Relaxed structures from a DFT study of Ru on Hf's site in free-standing monolayer 1T-HfS2

They can include metastable forms and reference structures, such as a clean host or a free molecule. Learned potentials proposed many of the starting structures, and made any amorphous part.

A slab (Hf35RuS72, charge +1, net moment 3 μB), relaxed in rev-vdW-DF2:
108
Lattice="21.7761 0 0 -10.888 18.8586 0 0 0 19" pbc="T T F"
S 9.062 1.046 8.043
S 12.714 1.045 8.044
S 7.246 4.184 8.049
S 10.888 4.187 8.045
S 14.53 4.183 8.049
S -1.812 7.308 8.036
S 1.812 7.308 8.037
S 5.436 7.326 8.045
S 9.07 7.336 8.045
S 12.706 7.336 8.045
S 16.34 7.326 8.044
S -3.638 10.471 8.023
S 0 10.467 8.011
S 3.638 10.472 8.025
S 7.262 10.488 8.045
S 10.888 10.491 8.049
S 14.513 10.488 8.043
S -5.466 13.634 8.035
S -1.823 13.626 8.01
S 1.824 13.626 8.011
S 5.465 13.635 8.038
S -3.652 16.775 8.035
S 0.001 16.774 8.024
S 3.653 16.775 8.037
S 1.728 0.999 8.122
S 5.391 1.03 8.073
S 16.386 1.029 8.076
S 20.05 0.996 8.125
S 0 4.136 8.086
S 3.585 4.154 8.076
S 18.191 4.153 8.076
S 9.083 13.676 8.077
S 12.691 13.675 8.074
S -7.305 16.789 8.082
S 7.306 16.789 8.087
S 10.887 16.859 8.119
Hf 0 12.572 9.444
Ru -10.882 18.848 9.359
Hf 7.256 0.012 9.492
Hf 10.889 0.005 9.493
Hf 14.523 0.012 9.493
Hf 5.433 3.139 9.496
Hf 9.07 3.146 9.494
Hf 12.706 3.146 9.494
Hf 16.343 3.138 9.496
Hf -0.001 6.288 9.485
Hf 3.636 6.276 9.492
Hf 7.259 6.283 9.494
Hf 10.888 6.286 9.488
Hf 14.517 6.283 9.493
Hf 18.14 6.275 9.492
Hf -1.818 9.428 9.462
Hf 1.818 9.428 9.463
Hf 5.447 9.426 9.495
Hf 9.077 9.43 9.495
Hf 12.699 9.43 9.494
Hf 16.329 9.425 9.493
Hf -3.632 12.57 9.461
Hf 3.632 12.57 9.463
Hf 7.27 12.569 9.493
Hf 10.887 12.583 9.497
Hf 14.506 12.568 9.491
Hf -5.441 15.714 9.482
Hf -1.813 15.719 9.462
Hf 1.814 15.719 9.464
Hf 5.441 15.715 9.485
Hf -1.789 3.134 9.592
Hf 1.789 3.137 9.594
Hf -9.064 15.736 9.588
Hf 9.063 15.738 9.595
Hf -7.274 18.841 9.586
Hf 7.278 18.842 9.59
S 0.001 1.949 10.937
S 7.254 2.092 10.944
S 10.888 2.092 10.939
S 14.522 2.093 10.945
S 5.439 5.236 10.945
S 9.072 5.238 10.941
S 12.704 5.238 10.941
S 16.337 5.237 10.944
S -3.618 8.382 10.928
S -0.001 8.382 10.92
S 3.618 8.382 10.93
S 7.256 8.383 10.94
S 10.888 8.383 10.941
S 14.521 8.383 10.939
S -5.438 11.535 10.928
S -1.811 11.527 10.906
S 1.81 11.527 10.907
S 5.438 11.535 10.93
S 9.073 11.53 10.946
S 12.704 11.53 10.944
S -3.63 14.668 10.919
S -0.001 14.663 10.906
S 3.629 14.668 10.921
S -1.821 17.801 10.928
S 1.82 17.802 10.929
S -9.197 17.881 10.937
S 9.2 17.882 10.938
S 3.631 2.094 10.988
S 18.145 2.096 10.99
S -1.803 5.243 10.971
S 1.802 5.244 10.972
S -7.248 14.677 10.969
S 7.248 14.676 10.973
S 10.89 14.667 10.989
S -5.447 17.798 10.968
S 5.447 17.799 10.971

A slab (Hf35RuS72, net moment 2 μB), relaxed in rev-vdW-DF2:
108
Lattice="21.7761 0 0 -10.888 18.8586 0 0 0 19" pbc="T T F"
S 1.71 0.986 8.043
S 5.415 1.042 8.038
S -5.452 13.626 8.045
S -1.817 13.621 8.045
S 1.821 13.621 8.049
S 12.693 13.648 8.04
S -7.276 16.772 8.024
S -3.639 16.767 8.043
S 0.002 16.766 8.047
S 10.892 16.885 8.049
S 9.065 1.046 8.052
S 12.715 1.047 8.057
S 16.374 1.039 8.068
S 20.072 0.987 8.098
S -0.011 4.157 8.056
S 3.598 4.165 8.055
S 7.248 4.185 8.052
S 10.889 4.189 8.059
S 14.53 4.185 8.063
S 18.176 4.16 8.071
S -1.809 7.316 8.061
S 1.806 7.318 8.056
S 5.434 7.327 8.056
S 9.072 7.335 8.056
S 12.705 7.335 8.061
S 16.34 7.325 8.061
S -3.63 10.473 8.051
S 0.001 10.47 8.052
S 3.629 10.476 8.052
S 7.26 10.488 8.055
S 10.889 10.489 8.053
S 14.515 10.484 8.055
S 5.453 13.635 8.052
S 9.081 13.66 8.054
S 3.647 16.768 8.055
S 7.283 16.791 8.052
Hf 3.572 0.005 9.465
Hf 7.24 0 9.495
Hf 10.888 0 9.498
Hf 14.537 0 9.503
Hf -1.784 3.098 9.535
Hf 1.768 3.061 9.5
Hf 5.42 3.137 9.487
Hf 9.065 3.14 9.502
Hf 12.707 3.141 9.506
Hf 16.348 3.134 9.509
Hf -3.62 6.27 9.507
Hf 0.006 6.262 9.515
Hf 3.613 6.258 9.502
Hf 7.249 6.285 9.498
Hf 10.886 6.288 9.507
Hf 14.521 6.284 9.508
Hf -5.444 9.429 9.502
Hf -1.814 9.421 9.5
Hf 1.818 9.42 9.503
Hf 5.444 9.43 9.5
Hf 9.069 9.438 9.498
Hf 12.701 9.438 9.505
Hf -7.267 12.588 9.496
Hf -3.633 12.575 9.493
Hf 0.002 12.571 9.493
Hf 3.639 12.573 9.501
Hf 7.276 12.602 9.498
Hf 10.881 12.596 9.488
Hf -5.46 15.726 9.49
Hf -1.819 15.718 9.491
Hf 1.822 15.718 9.495
Hf 5.465 15.722 9.51
Hf 9.118 15.799 9.501
Hf 12.673 15.759 9.47
Ru -10.887 18.856 9.502
Hf 7.314 18.854 9.53
S 3.605 2.068 10.946
S 7.24 2.091 10.941
S 10.885 2.092 10.949
S 1.808 5.198 10.947
S 5.435 5.223 10.946
S 9.066 5.236 10.949
S -3.627 8.375 10.949
S 3.628 8.371 10.945
S 7.258 8.382 10.948
S 10.886 8.388 10.95
S -5.452 11.535 10.943
S -1.817 11.525 10.941
S 1.816 11.525 10.944
S 5.453 11.532 10.943
S 9.081 11.541 10.946
S 12.697 11.543 10.943
S -7.287 14.7 10.932
S -3.641 14.676 10.937
S -0.001 14.671 10.939
S 3.64 14.675 10.946
S 7.289 14.694 10.944
S 10.898 14.703 10.946
S -5.487 17.821 10.929
S -1.827 17.813 10.94
S 1.822 17.813 10.945
S -9.183 17.874 10.904
S -0.003 1.974 10.953
S 14.526 2.091 10.955
S 18.162 2.085 10.976
S -1.806 5.211 10.964
S 12.704 5.237 10.954
S 16.339 5.232 10.957
S 0 8.37 10.95
S 14.518 8.385 10.952
S 5.472 17.816 10.959
S 9.175 17.873 10.957

A slab (Hf35RuS72, charge -1, net moment 1 μB), relaxed in rev-vdW-DF2:
108
Lattice="21.7761 0 0 -10.888 18.8586 0 0 0 19" pbc="T T F"
S 1.73 0.982 8.021
S 5.418 1.033 8.04
S 7.249 4.186 8.038
S 10.888 4.188 8.047
S 14.526 4.185 8.048
S 9.07 7.337 8.044
S 12.705 7.336 8.047
S 10.888 10.488 8.04
S 12.702 13.65 8.041
S -7.272 16.771 8.038
S 10.902 16.868 8.02
S 9.068 1.04 8.051
S 12.713 1.041 8.055
S 16.365 1.035 8.061
S 20.053 0.994 8.076
S -0.004 4.161 8.056
S 3.591 4.165 8.051
S 18.175 4.168 8.061
S -1.802 7.319 8.066
S 1.8 7.32 8.063
S 5.429 7.331 8.053
S 16.343 7.329 8.055
S -3.624 10.476 8.058
S 0.003 10.471 8.066
S 3.625 10.48 8.062
S 7.255 10.492 8.055
S 14.521 10.485 8.052
S -5.445 13.629 8.054
S -1.814 13.619 8.062
S 1.822 13.62 8.067
S 5.449 13.64 8.065
S 9.076 13.665 8.053
S -3.638 16.759 8.054
S 0.004 16.759 8.058
S 3.648 16.76 8.067
S 7.282 16.782 8.057
Ru 0 0 9.5
Hf 3.529 0.005 9.482
Hf 7.223 0 9.496
Hf 10.888 0 9.5
Hf 14.553 0 9.505
Hf 1.738 3.012 9.5
Hf -1.76 3.058 9.519
Hf 5.408 3.127 9.465
Hf 9.061 3.137 9.489
Hf 12.71 3.138 9.493
Hf 16.36 3.128 9.488
Hf 0.005 6.248 9.535
Hf 3.603 6.239 9.5
Hf -3.611 6.255 9.504
Hf 7.242 6.283 9.484
Hf 10.885 6.289 9.491
Hf 14.526 6.283 9.493
Hf -5.444 9.43 9.5
Hf -1.814 9.416 9.512
Hf 1.821 9.413 9.517
Hf 5.444 9.43 9.502
Hf 9.067 9.445 9.486
Hf 12.703 9.443 9.491
Hf -7.277 12.605 9.498
Hf -3.638 12.577 9.509
Hf 0.004 12.57 9.511
Hf 3.647 12.575 9.519
Hf 7.287 12.62 9.502
Hf 10.883 12.61 9.466
Hf -5.474 15.733 9.511
Hf -1.823 15.721 9.508
Hf 1.826 15.721 9.512
Hf 5.478 15.73 9.535
Hf 9.148 15.849 9.501
Hf 12.646 15.799 9.482
Hf 7.356 18.854 9.518
S 3.607 2.077 10.943
S 7.24 2.099 10.934
S 10.885 2.099 10.943
S 14.527 2.099 10.947
S 1.812 5.192 10.948
S 5.44 5.219 10.937
S 9.067 5.238 10.936
S 12.702 5.239 10.94
S 16.333 5.229 10.946
S -3.632 8.373 10.95
S 3.634 8.366 10.948
S 7.264 8.378 10.941
S 10.886 8.387 10.936
S 14.513 8.382 10.943
S -5.454 11.53 10.946
S 5.46 11.528 10.949
S 9.089 11.539 10.939
S 12.691 11.539 10.935
S -7.286 14.69 10.939
S 7.298 14.694 10.95
S 10.893 14.698 10.944
S -5.477 17.824 10.939
S -1.824 17.817 10.945
S -9.165 17.864 10.925
S -0.013 1.989 10.98
S 18.16 2.088 10.963
S -1.814 5.209 10.96
S 0.001 8.37 10.962
S -1.817 11.522 10.955
S 1.819 11.522 10.959
S -3.638 14.673 10.953
S 0.001 14.671 10.955
S 3.64 14.673 10.964
S 1.82 17.818 10.95
S 5.47 17.826 10.961
S 9.158 17.877 10.98

A slab (Hf35RuS72, charge -2), relaxed in rev-vdW-DF2:
108
Lattice="21.7761 0 0 -10.888 18.8586 0 0 0 19" pbc="T T F"
S 1.72 0.992 8.001
S 5.401 1.024 8.046
S 9.062 1.034 8.048
S 12.714 1.034 8.048
S 16.375 1.024 8.046
S 20.059 0.991 8.005
S -0.001 4.159 8.046
S 3.588 4.166 8.044
S 7.245 4.183 8.029
S 10.888 4.185 8.033
S 14.531 4.183 8.029
S 18.188 4.165 8.045
S 5.427 7.331 8.047
S 9.068 7.337 8.033
S 12.707 7.337 8.033
S 16.349 7.331 8.047
S 7.252 10.493 8.047
S 10.888 10.493 8.029
S 14.523 10.494 8.047
S 9.075 13.669 8.045
S 12.701 13.669 8.045
S -7.286 16.78 8.047
S 7.286 16.78 8.047
S 10.888 16.867 7.997
S -1.797 7.32 8.063
S 1.797 7.32 8.063
S -3.622 10.482 8.06
S 0 10.474 8.07
S 3.622 10.482 8.06
S -5.448 13.644 8.064
S -1.818 13.623 8.071
S 1.818 13.623 8.071
S 5.447 13.644 8.064
S -3.651 16.755 8.065
S 0 16.755 8.061
S 3.65 16.756 8.065
Hf 3.445 -0.001 9.5
Hf 7.19 0 9.497
Hf 10.887 0 9.497
Hf 14.584 0 9.498
Hf 18.328 0 9.5
Hf -1.725 2.987 9.499
Hf 1.724 2.985 9.498
Hf 5.389 3.111 9.454
Hf 9.056 3.131 9.474
Hf 12.719 3.13 9.474
Hf 16.385 3.113 9.454
Hf -3.597 6.23 9.496
Hf 0 6.224 9.539
Hf 3.596 6.229 9.496
Hf 7.238 6.278 9.474
Hf 10.888 6.287 9.474
Hf 14.537 6.279 9.474
Hf -5.445 9.431 9.495
Hf -1.818 9.408 9.517
Hf 1.817 9.408 9.517
Hf 5.444 9.43 9.496
Hf 9.07 9.451 9.474
Hf 12.705 9.452 9.474
Hf -7.293 12.633 9.497
Hf -3.65 12.581 9.518
Hf 0 12.573 9.517
Hf 3.65 12.581 9.518
Hf 7.293 12.632 9.496
Hf 10.888 12.636 9.453
Hf -5.499 15.747 9.542
Hf -1.833 15.729 9.519
Hf 1.831 15.729 9.519
Hf 5.498 15.747 9.541
Hf -9.167 15.876 9.499
Hf 9.166 15.876 9.5
Ru -10.883 18.848 9.501
S 7.238 2.104 10.929
S 10.888 2.105 10.932
S 14.537 2.105 10.93
S -1.814 5.192 10.949
S 1.813 5.191 10.948
S 5.441 5.217 10.929
S 9.07 5.237 10.922
S 12.706 5.237 10.921
S 16.335 5.218 10.929
S -3.636 8.366 10.944
S 3.635 8.366 10.944
S 7.266 8.378 10.931
S 10.888 8.386 10.921
S 14.51 8.378 10.931
S -5.461 11.527 10.945
S 5.461 11.528 10.944
S 9.091 11.539 10.929
S 12.685 11.539 10.929
S 7.299 14.692 10.95
S -1.826 17.825 10.945
S 1.825 17.825 10.946
S 0.001 1.984 10.995
S 3.602 2.081 10.95
S 18.173 2.081 10.95
S 0 8.367 10.962
S -1.82 11.522 10.958
S 1.819 11.522 10.958
S -7.299 14.692 10.951
S -3.643 14.675 10.964
S 0 14.674 10.959
S 3.642 14.676 10.964
S 10.888 14.698 10.951
S -5.485 17.834 10.951
S 5.485 17.834 10.951
S -9.164 17.862 11.003
S 9.167 17.864 11
